Relaxed structures from a DFT study of these cases:
- Ir in place of one Cu atom in the top plane of the Cu(111) surface
- Ir in place of one Cu atom 2.1 Å below the Cu(111) surface
- Ir in place of one Cu atom 4.1 Å below the Cu(111) surface

They can include metastable forms, forms that only their symmetry keeps from distorting, and reference structures, such as a clean host or a free molecule. Many lattices were held, and may come from another functional. Learned potentials proposed many of the starting structures, and made any amorphous part.

A slab (53 Cu and 1 Ir atoms), relaxed in rev-vdW-DF2 with the first 18 atoms held:
54
Lattice="7.6515 0 0 -3.8258 6.6264 0 0 0 23.9" pbc="T T F"
Cu 0 0 5.5
Cu 2.55 0 5.5
Cu 5.101 0 5.5
Cu -1.275 2.209 5.5
Cu 1.275 2.209 5.5
Cu 3.826 2.209 5.5
Cu -2.55 4.418 5.5
Cu 0 4.418 5.5
Cu 2.55 4.418 5.5
Cu 0 1.472 7.583
Cu 2.551 1.472 7.583
Cu 5.101 1.472 7.583
Cu -1.275 3.681 7.583
Cu 1.275 3.681 7.583
Cu 3.826 3.681 7.583
Cu -2.551 5.89 7.583
Cu 0 5.89 7.583
Cu 2.55 5.89 7.583
Cu 1.275 0.736 9.67
Cu 3.823 0.738 9.668
Cu 6.377 0.738 9.669
Cu -0.002 2.942 9.669
Cu 2.551 2.942 9.668
Cu 5.1 2.945 9.675
Cu -1.278 5.154 9.669
Cu 1.274 5.153 9.664
Cu 3.828 5.153 9.669
Cu 5.099 0.003 11.747
Cu -0.005 4.414 11.747
Cu 2.552 4.414 11.747
Cu 0.002 0 11.76
Cu 2.548 0 11.76
Cu 1.275 2.205 11.76
Cu 3.826 2.208 11.769
Cu 6.375 2.209 11.769
Cu 5.1 4.415 11.77
Cu 1.274 3.667 13.813
Cu -0.013 5.895 13.813
Cu 2.56 5.895 13.812
Cu -0.004 1.474 13.859
Cu 2.554 1.474 13.859
Cu 5.1 1.474 13.855
Cu -1.279 3.678 13.856
Cu 3.828 3.678 13.856
Cu -2.551 5.885 13.859
Cu 1.275 0.736 15.921
Cu 3.817 0.742 15.942
Cu 6.383 0.743 15.941
Cu -0.003 2.935 15.943
Cu 2.552 2.934 15.942
Cu 5.1 2.944 15.914
Cu -1.285 5.156 15.942
Ir 1.276 5.154 15.883
Cu 3.835 5.155 15.941

A slab (53 Cu and 1 Ir atoms), relaxed in rev-vdW-DF2 with the first 18 atoms held:
54
Lattice="7.6515 0 0 -3.8258 6.6264 0 0 0 23.9" pbc="T T F"
Cu 0 0 5.5
Cu 2.55 0 5.5
Cu 5.101 0 5.5
Cu -1.275 2.209 5.5
Cu 1.275 2.209 5.5
Cu 3.826 2.209 5.5
Cu -2.55 4.418 5.5
Cu 0 4.418 5.5
Cu 2.55 4.418 5.5
Cu 0 1.472 7.583
Cu 2.551 1.472 7.583
Cu 5.101 1.472 7.583
Cu -1.275 3.681 7.583
Cu 1.275 3.681 7.583
Cu 3.826 3.681 7.583
Cu -2.551 5.89 7.583
Cu 0 5.89 7.583
Cu 2.55 5.89 7.583
Cu 1.278 0.735 9.664
Cu 3.825 0.738 9.667
Cu 6.373 0.735 9.664
Cu 0 2.949 9.663
Cu 2.551 2.945 9.668
Cu 5.1 2.945 9.668
Cu -1.277 5.153 9.667
Cu 1.276 5.153 9.667
Cu 3.826 5.153 9.668
Cu 0 0 11.744
Cu 2.543 0.005 11.742
Cu 5.107 0.005 11.742
Cu -1.277 2.211 11.744
Cu 1.276 2.211 11.744
Cu -0.001 4.41 11.742
Cu 3.825 2.216 11.756
Cu 2.555 4.414 11.757
Cu 5.095 4.414 11.757
Cu 0 1.474 13.827
Cu 2.538 1.499 13.84
Cu 5.113 1.499 13.839
Cu -1.292 3.659 13.84
Cu 1.291 3.659 13.84
Cu 3.825 3.681 13.849
Cu -2.579 5.889 13.839
Cu 2.579 5.889 13.839
Ir 0 5.892 13.867
Cu 1.263 0.745 15.9
Cu 6.388 0.745 15.9
Cu 3.825 0.765 15.934
Cu -0.001 2.931 15.9
Cu 2.555 2.948 15.928
Cu 5.096 2.948 15.928
Cu -1.301 5.141 15.934
Cu 1.3 5.141 15.934
Cu 3.825 5.149 15.927

A slab (53 Cu and 1 Ir atoms), relaxed in rev-vdW-DF2 with the first 18 atoms held:
54
Lattice="7.6515 0 0 -3.8258 6.6264 0 0 0 23.9" pbc="T T F"
Cu 0 0 5.5
Cu 2.55 0 5.5
Cu 5.101 0 5.5
Cu -1.275 2.209 5.5
Cu 1.275 2.209 5.5
Cu 3.826 2.209 5.5
Cu -2.55 4.418 5.5
Cu 0 4.418 5.5
Cu 2.55 4.418 5.5
Cu 0 1.472 7.583
Cu 2.551 1.472 7.583
Cu 5.101 1.472 7.583
Cu -1.275 3.681 7.583
Cu 1.275 3.681 7.583
Cu 3.826 3.681 7.583
Cu -2.551 5.89 7.583
Cu 0 5.89 7.583
Cu 2.55 5.89 7.583
Cu 1.277 0.737 9.669
Cu 3.825 0.74 9.676
Cu 6.374 0.737 9.669
Cu 0 2.935 9.659
Cu 2.554 2.942 9.676
Cu 5.097 2.942 9.676
Cu -1.284 5.158 9.659
Cu 1.283 5.158 9.659
Cu 3.825 5.152 9.669
Cu 2.538 0.021 11.771
Cu 5.112 0.021 11.771
Cu 1.288 2.187 11.771
Cu 3.825 2.208 11.769
Cu 6.362 2.187 11.771
Ir -0.001 4.417 11.79
Cu 2.575 4.416 11.772
Cu 5.076 4.416 11.771
Cu 3.825 6.626 11.765
Cu -0.001 1.47 13.861
Cu 2.552 1.473 13.871
Cu 5.098 1.473 13.872
Cu -1.287 3.674 13.901
Cu 1.285 3.674 13.902
Cu 3.825 3.677 13.872
Cu -2.553 5.89 13.862
Cu -0.001 5.901 13.902
Cu 2.551 5.89 13.862
Cu 1.274 0.735 15.929
Cu 3.825 0.741 15.944
Cu 6.377 0.735 15.929
Cu -0.001 2.941 15.949
Cu 2.555 2.941 15.944
Cu 5.095 2.941 15.945
Cu -1.278 5.154 15.949
Cu 1.277 5.154 15.949
Cu 3.825 5.154 15.929
